Relaxed crystal structures

Ni7Pt4 (P-1), relaxed in r2SCAN:
{"group": "P-1", "cell": {"a": 4.467, "b": 4.56, "c": 6.928, "alpha": 96.35, "beta": 89.9, "gamma": 99.5}, "sites": [["Ni", "1a", 0, 0, 0], ["Ni", "2i", 0.2709, 0.6313, 0.5441], ["Ni", "2i", 0.359, 0.1802, 0.7305], ["Ni", "2i", 0.4525, 0.7364, 0.9121], ["Pt", "2i", 0.0956, 0.5457, 0.1808], ["Pt", "2i", 0.1988, 0.0954, 0.364]]}

LaNi4Pt (F-43m), relaxed in r2SCAN:
{"group": "F-43m", "cell": {"a": 7.033}, "sites": [["La", "4a", 0, 0, 0], ["Ni", "16e", 0.6219, 0.6219, 0.6219], ["Pt", "4c", 0.25, 0.25, 0.25]]}

Ni3Pt (Pmmm), relaxed in r2SCAN:
{"group": "Pmmm", "cell": {"a": 2.622, "b": 5.146, "c": 3.531}, "sites": [["Pt", "1a", 0, 0, 0], ["Ni", "1e", 0, 0.5, 0], ["Ni", "2p", 0.5, 0.2654, 0.5]]}
